Relaxed structures from a DFT study of Nb on Mo's site in free-standing monolayer MoSi2N4

They can include metastable forms and reference structures, such as a clean host or a free molecule. Learned potentials proposed many of the starting structures, and made any amorphous part.

A slab (Mo35N144NbSi72, charge +2, net moment 1 μB), relaxed in r2SCAN+rVV10:
252
Lattice="17.3378 0 0 -8.6689 15.015 0 0 0 23" pbc="T T F"
N 1.445 0.833 8.044
N 4.335 0.834 8.038
N 7.224 0.834 8.037
N 10.113 0.834 8.036
N 13.002 0.834 8.038
N 15.892 0.833 8.044
N 0 3.343 8.028
N 2.889 3.337 8.039
N 5.779 3.336 8.038
N 8.669 3.336 8.037
N 11.559 3.336 8.037
N 14.448 3.337 8.039
N -1.445 5.842 8.035
N 1.445 5.842 8.035
N 4.334 5.839 8.037
N 7.224 5.839 8.036
N 10.113 5.839 8.036
N 13.003 5.839 8.036
N -2.889 8.342 8.035
N 0 8.343 8.034
N 2.889 8.342 8.035
N 5.779 8.342 8.037
N 8.669 8.342 8.036
N 11.559 8.342 8.037
N -4.331 10.842 8.033
N -1.444 10.843 8.035
N 1.443 10.843 8.034
N 4.331 10.842 8.033
N 7.224 10.844 8.04
N 10.114 10.844 8.04
N -5.775 13.344 8.031
N -2.887 13.345 8.035
N 0 13.346 8.034
N 2.887 13.345 8.035
N 5.774 13.344 8.031
N 8.669 13.347 8.042
Si 0 1.674 8.521
Si 2.889 1.668 8.52
Si 5.779 1.668 8.518
Si 8.669 1.668 8.517
Si 11.558 1.668 8.518
Si 14.448 1.668 8.52
Si -1.444 4.173 8.515
Si 1.443 4.173 8.515
Si 4.334 4.171 8.518
Si 7.224 4.171 8.517
Si 10.114 4.171 8.516
Si 13.004 4.171 8.518
Si -2.89 6.674 8.516
Si 0 6.675 8.515
Si 2.889 6.674 8.516
Si 5.779 6.673 8.516
Si 8.669 6.673 8.516
Si 11.558 6.673 8.516
Si -4.333 9.175 8.515
Si -1.445 9.176 8.515
Si 1.444 9.176 8.515
Si 4.333 9.175 8.515
Si 7.224 9.175 8.517
Si 10.114 9.175 8.517
Si -5.775 11.677 8.511
Si -2.888 11.677 8.515
Si 0 11.678 8.515
Si 2.887 11.677 8.514
Si 5.775 11.677 8.511
Si 8.669 11.68 8.52
Si -7.221 14.178 8.524
Si -4.332 14.179 8.515
Si -1.444 14.18 8.515
Si 1.444 14.18 8.515
Si 4.332 14.179 8.515
Si 7.22 14.178 8.524
N 0 1.701 10.254
N 2.899 1.672 10.262
N 5.781 1.666 10.261
N 8.669 1.67 10.26
N 11.556 1.666 10.261
N 14.439 1.672 10.262
N -1.446 4.182 10.26
N 1.445 4.182 10.26
N 4.336 4.175 10.261
N 7.226 4.17 10.26
N 10.111 4.17 10.26
N 13.002 4.175 10.261
N -2.892 6.676 10.26
N 0 6.68 10.259
N 2.892 6.676 10.26
N 5.778 6.672 10.259
N 8.669 6.675 10.26
N 11.559 6.672 10.259
N -4.332 9.176 10.259
N -1.443 9.176 10.259
N 1.442 9.176 10.259
N 4.332 9.176 10.259
N 7.225 9.172 10.26
N 10.112 9.172 10.26
N -5.765 11.668 10.256
N -2.886 11.674 10.259
N 0 11.679 10.259
N 2.886 11.674 10.259
N 5.764 11.668 10.256
N 8.669 11.68 10.266
N -7.199 14.157 10.261
N -4.323 14.18 10.26
N -1.44 14.179 10.259
N 1.44 14.179 10.258
N 4.323 14.18 10.259
N 7.198 14.156 10.262
Nb 0 0.022 11.5
Mo 5.787 -0.001 11.5
Mo -1.455 2.52 11.5
Mo 1.454 2.52 11.5
Mo 4.337 2.503 11.5
Mo 7.227 2.504 11.5
Mo 10.11 2.504 11.5
Mo 13 2.503 11.5
Mo -2.894 5.013 11.5
Mo 0 5.013 11.5
Mo 2.894 5.012 11.5
Mo 5.779 5.007 11.5
Mo 8.668 5.002 11.5
Mo 11.559 5.006 11.5
Mo -4.335 7.506 11.5
Mo -1.443 7.512 11.5
Mo 1.443 7.512 11.5
Mo 4.334 7.506 11.5
Mo 7.224 7.506 11.5
Mo 10.113 7.507 11.5
Mo -5.776 10.003 11.5
Mo -2.888 10.01 11.5
Mo -0.001 10.008 11.5
Mo 2.888 10.009 11.5
Mo 5.776 10.004 11.5
Mo 8.668 10.009 11.5
Mo -7.194 12.49 11.5
Mo -4.326 12.508 11.5
Mo -1.441 12.512 11.5
Mo 1.441 12.513 11.5
Mo 4.325 12.508 11.5
Mo 7.193 12.49 11.5
Mo -5.761 15.011 11.5
Mo -0.001 15.011 11.5
Mo 2.882 15.013 11.5
Mo 5.761 15.012 11.5
N 0 1.702 12.747
N 2.899 1.672 12.738
N 5.781 1.666 12.739
N 8.669 1.67 12.74
N 11.556 1.666 12.739
N 14.439 1.672 12.738
N -1.446 4.182 12.74
N 1.445 4.182 12.74
N 4.336 4.175 12.739
N 7.226 4.17 12.74
N 10.111 4.17 12.74
N 13.002 4.175 12.739
N -2.892 6.676 12.74
N 0 6.68 12.741
N 2.892 6.676 12.74
N 5.778 6.672 12.741
N 8.669 6.675 12.74
N 11.559 6.672 12.741
N -4.332 9.176 12.741
N -1.443 9.176 12.741
N 1.442 9.176 12.741
N 4.332 9.176 12.741
N 7.225 9.172 12.74
N 10.112 9.172 12.74
N -5.765 11.668 12.744
N -2.886 11.674 12.741
N 0 11.679 12.741
N 2.886 11.674 12.741
N 5.764 11.668 12.744
N 8.669 11.68 12.734
N -7.199 14.157 12.739
N -4.323 14.18 12.74
N -1.44 14.179 12.741
N 1.44 14.179 12.741
N 4.323 14.18 12.74
N 7.198 14.156 12.739
Si 0 1.674 14.479
Si 2.889 1.668 14.48
Si 5.779 1.668 14.482
Si 8.669 1.668 14.483
Si 11.558 1.668 14.482
Si 14.448 1.668 14.48
Si -1.444 4.173 14.485
Si 1.443 4.173 14.485
Si 4.334 4.171 14.482
Si 7.224 4.171 14.483
Si 10.114 4.171 14.483
Si 13.004 4.171 14.482
Si -2.89 6.674 14.484
Si 0 6.675 14.485
Si 2.889 6.674 14.484
Si 5.779 6.673 14.484
Si 8.669 6.673 14.484
Si 11.558 6.673 14.484
Si -4.333 9.175 14.484
Si -1.445 9.176 14.485
Si 1.444 9.176 14.485
Si 4.333 9.175 14.485
Si 7.224 9.175 14.483
Si 10.114 9.175 14.483
Si -5.775 11.677 14.489
Si -2.888 11.677 14.485
Si 0 11.678 14.485
Si 2.887 11.677 14.486
Si 5.775 11.677 14.489
Si 8.669 11.68 14.48
Si -7.221 14.178 14.476
Si -4.332 14.179 14.485
Si -1.444 14.18 14.485
Si 1.444 14.18 14.485
Si 4.332 14.179 14.485
Si 7.22 14.178 14.476
N 1.445 0.833 14.956
N 4.335 0.834 14.962
N 7.224 0.834 14.963
N 10.113 0.834 14.964
N 13.002 0.834 14.962
N 15.892 0.833 14.956
N 0 3.343 14.972
N 2.889 3.337 14.961
N 5.779 3.336 14.962
N 8.669 3.336 14.963
N 11.558 3.336 14.962
N 14.448 3.337 14.961
N -1.445 5.842 14.965
N 1.445 5.842 14.965
N 4.334 5.839 14.963
N 7.224 5.839 14.964
N 10.113 5.839 14.964
N 13.003 5.839 14.964
N -2.889 8.342 14.965
N 0 8.343 14.966
N 2.889 8.342 14.965
N 5.779 8.342 14.963
N 8.669 8.342 14.964
N 11.559 8.342 14.963
N -4.331 10.842 14.967
N -1.444 10.843 14.965
N 1.443 10.843 14.965
N 4.331 10.842 14.967
N 7.224 10.844 14.96
N 10.114 10.844 14.96
N -5.775 13.344 14.969
N -2.887 13.345 14.965
N 0 13.346 14.966
N 2.887 13.345 14.965
N 5.774 13.344 14.969
N 8.669 13.347 14.958

A slab (Mo35N144NbSi72, charge +1), relaxed in r2SCAN+rVV10:
252
Lattice="17.3378 0 0 -8.6689 15.015 0 0 0 23" pbc="T T F"
N 1.445 0.834 8.038
N 4.335 0.834 8.036
N 7.224 0.834 8.034
N 10.113 0.834 8.034
N 13.003 0.834 8.036
N 15.892 0.834 8.038
N 0 3.343 8.026
N 2.889 3.337 8.036
N 5.779 3.337 8.034
N 8.669 3.337 8.033
N 11.559 3.337 8.034
N 14.449 3.337 8.036
N -1.445 5.842 8.031
N 1.445 5.842 8.031
N 4.334 5.84 8.034
N 7.224 5.839 8.033
N 10.114 5.839 8.033
N 13.003 5.84 8.034
N -2.889 8.342 8.032
N 0 8.343 8.031
N 2.889 8.342 8.032
N 5.779 8.342 8.034
N 8.669 8.342 8.034
N 11.559 8.342 8.034
N -4.332 10.843 8.031
N -1.444 10.844 8.031
N 1.444 10.844 8.031
N 4.332 10.843 8.031
N 7.223 10.844 8.036
N 10.114 10.844 8.036
N -5.774 13.344 8.026
N -2.887 13.345 8.031
N 0 13.346 8.032
N 2.887 13.345 8.031
N 5.774 13.344 8.026
N 8.669 13.346 8.038
Si 0 1.672 8.528
Si 2.888 1.668 8.525
Si 5.779 1.668 8.522
Si 8.669 1.668 8.521
Si 11.559 1.668 8.522
Si 14.449 1.668 8.525
Si -1.444 4.173 8.519
Si 1.443 4.173 8.519
Si 4.334 4.171 8.522
Si 7.224 4.171 8.521
Si 10.114 4.171 8.521
Si 13.004 4.171 8.522
Si -2.889 6.674 8.52
Si 0 6.675 8.519
Si 2.889 6.674 8.52
Si 5.779 6.674 8.521
Si 8.669 6.674 8.521
Si 11.559 6.674 8.521
Si -4.334 9.176 8.52
Si -1.445 9.176 8.519
Si 1.444 9.176 8.519
Si 4.333 9.176 8.52
Si 7.224 9.177 8.522
Si 10.114 9.176 8.522
Si -5.777 11.678 8.519
Si -2.888 11.678 8.519
Si 0 11.678 8.519
Si 2.888 11.678 8.519
Si 5.777 11.678 8.519
Si 8.669 11.68 8.525
Si -7.221 14.179 8.529
Si -4.333 14.179 8.519
Si -1.444 14.18 8.52
Si 1.444 14.18 8.52
Si 4.333 14.179 8.519
Si 7.221 14.179 8.528
N 0 1.701 10.258
N 2.895 1.672 10.263
N 5.782 1.668 10.261
N 8.669 1.668 10.26
N 11.555 1.668 10.261
N 14.442 1.672 10.263
N -1.447 4.184 10.26
N 1.447 4.184 10.26
N 4.335 4.174 10.261
N 7.224 4.171 10.26
N 10.113 4.171 10.26
N 13.002 4.174 10.261
N -2.89 6.678 10.259
N 0 6.68 10.258
N 2.89 6.678 10.259
N 5.779 6.674 10.26
N 8.669 6.673 10.26
N 11.559 6.673 10.26
N -4.331 9.174 10.259
N -1.444 9.177 10.258
N 1.443 9.177 10.258
N 4.331 9.174 10.259
N 7.222 9.173 10.261
N 10.116 9.173 10.261
N -5.769 11.67 10.26
N -2.884 11.675 10.258
N 0 11.677 10.258
N 2.884 11.675 10.258
N 5.769 11.67 10.26
N 8.669 11.672 10.263
N -7.196 14.164 10.258
N -4.322 14.176 10.26
N -1.441 14.179 10.259
N 1.441 14.179 10.259
N 4.322 14.176 10.26
N 7.196 14.164 10.258
Nb 0 0 11.5
Mo -1.451 2.523 11.5
Mo 1.451 2.523 11.5
Mo 4.336 2.503 11.5
Mo 7.225 2.503 11.5
Mo 10.112 2.503 11.5
Mo 13.002 2.503 11.5
Mo -2.892 5.013 11.5
Mo 0 5.015 11.5
Mo 2.892 5.013 11.5
Mo 5.78 5.006 11.5
Mo 8.669 5.005 11.5
Mo 11.558 5.006 11.5
Mo -4.333 7.509 11.5
Mo -1.444 7.512 11.5
Mo 1.444 7.512 11.5
Mo 4.333 7.509 11.5
Mo 7.223 7.506 11.5
Mo 10.114 7.506 11.5
Mo -5.774 10.004 11.5
Mo -2.886 10.009 11.5
Mo 0 10.01 11.5
Mo 2.886 10.009 11.5
Mo 5.774 10.004 11.5
Mo 8.669 10.009 11.5
Mo -7.21 12.497 11.5
Mo -4.326 12.507 11.5
Mo -1.442 12.51 11.5
Mo 1.442 12.51 11.5
Mo 4.326 12.508 11.5
Mo 7.21 12.497 11.5
Mo -5.759 15.01 11.5
Mo -2.882 15.013 11.5
Mo 0 15.013 11.5
Mo 2.882 15.013 11.5
Mo 5.759 15.01 11.5
N 0 1.701 12.742
N 2.895 1.672 12.737
N 5.782 1.668 12.739
N 8.669 1.668 12.74
N 11.555 1.668 12.739
N 14.442 1.672 12.737
N -1.447 4.184 12.74
N 1.447 4.184 12.74
N 4.335 4.174 12.739
N 7.224 4.171 12.74
N 10.113 4.171 12.74
N 13.002 4.174 12.739
N -2.89 6.678 12.741
N 0 6.68 12.742
N 2.89 6.678 12.741
N 5.779 6.674 12.74
N 8.669 6.673 12.74
N 11.559 6.673 12.74
N -4.331 9.174 12.741
N -1.444 9.177 12.742
N 1.444 9.177 12.742
N 4.331 9.174 12.741
N 7.222 9.173 12.739
N 10.116 9.173 12.739
N -5.769 11.67 12.74
N -2.884 11.675 12.742
N 0 11.677 12.742
N 2.884 11.675 12.742
N 5.769 11.67 12.74
N 8.669 11.672 12.737
N -7.196 14.165 12.742
N -4.322 14.176 12.74
N -1.441 14.179 12.741
N 1.441 14.179 12.741
N 4.322 14.176 12.74
N 7.196 14.164 12.742
Si 0 1.672 14.472
Si 2.888 1.668 14.475
Si 5.779 1.668 14.478
Si 8.669 1.668 14.479
Si 11.559 1.668 14.478
Si 14.449 1.668 14.475
Si -1.444 4.173 14.481
Si 1.443 4.173 14.481
Si 4.334 4.171 14.478
Si 7.224 4.171 14.479
Si 10.114 4.171 14.479
Si 13.004 4.171 14.478
Si -2.889 6.674 14.48
Si 0 6.675 14.481
Si 2.889 6.674 14.48
Si 5.779 6.673 14.479
Si 8.669 6.674 14.479
Si 11.559 6.673 14.479
Si -4.334 9.176 14.48
Si -1.445 9.176 14.481
Si 1.444 9.176 14.481
Si 4.333 9.176 14.48
Si 7.224 9.176 14.478
Si 10.114 9.177 14.478
Si -5.777 11.678 14.481
Si -2.888 11.678 14.481
Si 0 11.678 14.481
Si 2.888 11.678 14.481
Si 5.777 11.679 14.481
Si 8.669 11.68 14.475
Si -7.221 14.179 14.472
Si -4.333 14.179 14.481
Si -1.444 14.18 14.48
Si 1.444 14.18 14.48
Si 4.333 14.179 14.481
Si 7.221 14.179 14.472
N 1.445 0.835 14.962
N 4.335 0.834 14.964
N 7.224 0.834 14.967
N 10.114 0.834 14.967
N 13.003 0.834 14.964
N 15.892 0.835 14.962
N 0 3.342 14.974
N 2.889 3.337 14.964
N 5.779 3.337 14.966
N 8.669 3.337 14.967
N 11.559 3.336 14.966
N 14.448 3.337 14.964
N -1.445 5.842 14.969
N 1.445 5.842 14.969
N 4.334 5.84 14.967
N 7.224 5.839 14.967
N 10.114 5.839 14.967
N 13.004 5.839 14.966
N -2.889 8.342 14.968
N 0 8.343 14.969
N 2.889 8.342 14.968
N 5.779 8.342 14.966
N 8.669 8.342 14.966
N 11.559 8.342 14.966
N -4.332 10.843 14.968
N -1.444 10.844 14.969
N 1.444 10.844 14.969
N 4.332 10.843 14.968
N 7.223 10.844 14.964
N 10.114 10.844 14.964
N -5.774 13.344 14.974
N -2.887 13.345 14.969
N 0 13.346 14.968
N 2.887 13.345 14.969
N 5.774 13.344 14.974
N 8.669 13.346 14.962

A slab (Mo35N144NbSi72, net moment 1 μB), relaxed in r2SCAN+rVV10:
252
Lattice="17.3378 0 0 -8.6689 15.015 0 0 0 23" pbc="T T F"
N 1.445 0.834 8.031
N 4.335 0.833 8.029
N 7.224 0.834 8.027
N 10.113 0.834 8.027
N 13.002 0.833 8.029
N 15.892 0.834 8.031
N 0 3.343 8.018
N 2.889 3.337 8.029
N 5.779 3.336 8.028
N 8.668 3.337 8.027
N 11.558 3.336 8.028
N 14.448 3.337 8.029
N -1.445 5.842 8.025
N 1.445 5.842 8.025
N 4.334 5.84 8.027
N 7.224 5.839 8.027
N 10.113 5.839 8.027
N 13.003 5.84 8.027
N -2.889 8.342 8.025
N 0 8.343 8.025
N 2.889 8.342 8.025
N 5.778 8.342 8.027
N 8.669 8.342 8.028
N 11.559 8.342 8.027
N -4.332 10.842 8.025
N -1.444 10.843 8.025
N 1.443 10.843 8.025
N 4.331 10.842 8.025
N 7.223 10.844 8.029
N 10.114 10.844 8.029
N -5.774 13.343 8.018
N -2.887 13.345 8.025
N 0 13.346 8.025
N 2.886 13.345 8.025
N 5.774 13.343 8.018
N 8.669 13.346 8.031
Si 0 1.672 8.529
Si 2.888 1.667 8.526
Si 5.778 1.667 8.523
Si 8.669 1.668 8.522
Si 11.559 1.667 8.523
Si 14.449 1.667 8.526
Si -1.443 4.173 8.52
Si 1.443 4.173 8.52
Si 4.333 4.171 8.523
Si 7.223 4.171 8.522
Si 10.114 4.171 8.522
Si 13.004 4.171 8.523
Si -2.89 6.674 8.521
Si 0 6.675 8.52
Si 2.889 6.674 8.521
Si 5.778 6.673 8.522
Si 8.668 6.674 8.522
Si 11.558 6.673 8.522
Si -4.334 9.176 8.521
Si -1.445 9.176 8.52
Si 1.444 9.176 8.52
Si 4.333 9.176 8.521
Si 7.223 9.177 8.523
Si 10.114 9.177 8.523
Si -5.777 11.679 8.52
Si -2.889 11.678 8.52
Si 0 11.678 8.52
Si 2.888 11.678 8.52
Si 5.777 11.679 8.52
Si 8.669 11.68 8.526
Si -7.221 14.179 8.529
Si -4.334 14.178 8.52
Si -1.445 14.18 8.521
Si 1.444 14.18 8.521
Si 4.333 14.178 8.52
Si 7.22 14.179 8.529
N 0 1.7 10.253
N 2.896 1.672 10.26
N 5.782 1.668 10.258
N 8.669 1.668 10.257
N 11.555 1.668 10.258
N 14.442 1.672 10.26
N -1.447 4.183 10.256
N 1.446 4.183 10.256
N 4.335 4.174 10.258
N 7.224 4.171 10.257
N 10.113 4.171 10.257
N 13.002 4.174 10.258
N -2.89 6.677 10.256
N 0 6.679 10.256
N 2.889 6.677 10.256
N 5.779 6.673 10.257
N 8.668 6.673 10.257
N 11.558 6.673 10.257
N -4.331 9.174 10.256
N -1.444 9.176 10.256
N 1.443 9.176 10.256
N 4.331 9.174 10.256
N 7.222 9.173 10.258
N 10.116 9.173 10.258
N -5.77 11.67 10.256
N -2.885 11.675 10.256
N 0 11.677 10.256
N 2.884 11.675 10.256
N 5.769 11.67 10.256
N 8.669 11.671 10.26
N -7.197 14.165 10.253
N -4.323 14.176 10.256
N -1.442 14.179 10.256
N 1.441 14.179 10.256
N 4.322 14.176 10.256
N 7.196 14.165 10.253
Nb 0 0 11.5
Mo 8.669 -0.001 11.5
Mo -1.452 2.52 11.5
Mo 1.451 2.52 11.5
Mo 4.336 2.504 11.5
Mo 7.225 2.502 11.5
Mo 10.112 2.502 11.5
Mo 13.001 2.504 11.5
Mo -2.892 5.012 11.5
Mo 0 5.014 11.5
Mo 2.891 5.012 11.5
Mo 5.779 5.006 11.5
Mo 8.668 5.005 11.5
Mo 11.558 5.006 11.5
Mo -4.334 7.508 11.5
Mo -1.445 7.511 11.5
Mo 1.444 7.511 11.5
Mo 4.333 7.508 11.5
Mo 7.223 7.506 11.5
Mo 10.114 7.506 11.5
Mo -5.774 10.005 11.5
Mo -2.887 10.009 11.5
Mo 0 10.01 11.5
Mo 2.886 10.009 11.5
Mo 5.774 10.005 11.5
Mo 8.669 10.008 11.5
Mo -7.212 12.497 11.5
Mo -4.327 12.508 11.5
Mo -1.443 12.51 11.5
Mo 1.442 12.51 11.5
Mo 4.326 12.508 11.5
Mo 7.211 12.498 11.5
Mo -5.761 15.012 11.5
Mo -2.883 15.013 11.5
Mo 2.883 15.013 11.5
Mo 5.76 15.012 11.5
N 0 1.7 12.747
N 2.896 1.672 12.74
N 5.782 1.668 12.742
N 8.669 1.668 12.743
N 11.555 1.668 12.742
N 14.441 1.672 12.74
N -1.447 4.183 12.744
N 1.446 4.183 12.744
N 4.335 4.174 12.742
N 7.224 4.171 12.743
N 10.113 4.171 12.743
N 13.002 4.174 12.742
N -2.89 6.677 12.744
N 0 6.679 12.744
N 2.889 6.677 12.744
N 5.779 6.673 12.743
N 8.669 6.673 12.743
N 11.558 6.673 12.743
N -4.331 9.174 12.744
N -1.444 9.176 12.744
N 1.443 9.176 12.744
N 4.331 9.174 12.744
N 7.222 9.173 12.742
N 10.115 9.173 12.742
N -5.77 11.67 12.744
N -2.885 11.675 12.744
N 0 11.677 12.744
N 2.884 11.675 12.744
N 5.769 11.67 12.744
N 8.669 11.671 12.74
N -7.197 14.165 12.747
N -4.323 14.176 12.744
N -1.442 14.179 12.744
N 1.441 14.179 12.744
N 4.322 14.176 12.744
N 7.196 14.165 12.747
Si 0 1.672 14.471
Si 2.888 1.667 14.474
Si 5.778 1.667 14.477
Si 8.669 1.668 14.478
Si 11.559 1.667 14.477
Si 14.449 1.667 14.474
Si -1.444 4.172 14.48
Si 1.443 4.172 14.48
Si 4.333 4.171 14.477
Si 7.223 4.17 14.478
Si 10.114 4.17 14.478
Si 13.004 4.171 14.477
Si -2.89 6.674 14.479
Si 0 6.675 14.48
Si 2.889 6.674 14.479
Si 5.778 6.673 14.478
Si 8.669 6.674 14.478
Si 11.559 6.673 14.478
Si -4.334 9.176 14.479
Si -1.445 9.176 14.48
Si 1.444 9.176 14.48
Si 4.333 9.176 14.479
Si 7.223 9.177 14.477
Si 10.114 9.177 14.477
Si -5.777 11.679 14.48
Si -2.889 11.678 14.48
Si 0 11.678 14.48
Si 2.888 11.678 14.48
Si 5.776 11.679 14.48
Si 8.669 11.68 14.474
Si -7.221 14.179 14.471
Si -4.334 14.178 14.48
Si -1.445 14.18 14.479
Si 1.444 14.18 14.479
Si 4.333 14.178 14.48
Si 7.22 14.179 14.471
N 1.445 0.834 14.969
N 4.335 0.833 14.971
N 7.224 0.834 14.973
N 10.113 0.834 14.973
N 13.002 0.834 14.971
N 15.892 0.834 14.969
N 0 3.343 14.982
N 2.889 3.337 14.971
N 5.779 3.336 14.972
N 8.669 3.337 14.973
N 11.558 3.336 14.972
N 14.448 3.337 14.971
N -1.445 5.842 14.975
N 1.445 5.842 14.975
N 4.334 5.839 14.973
N 7.224 5.839 14.973
N 10.113 5.839 14.973
N 13.003 5.839 14.973
N -2.889 8.342 14.975
N 0 8.343 14.975
N 2.889 8.342 14.975
N 5.778 8.342 14.973
N 8.669 8.342 14.972
N 11.559 8.342 14.973
N -4.332 10.842 14.975
N -1.444 10.843 14.975
N 1.443 10.843 14.975
N 4.331 10.842 14.975
N 7.223 10.844 14.971
N 10.114 10.844 14.971
N -5.774 13.343 14.982
N -2.887 13.345 14.975
N 0 13.346 14.975
N 2.886 13.345 14.975
N 5.773 13.344 14.982
N 8.669 13.346 14.969
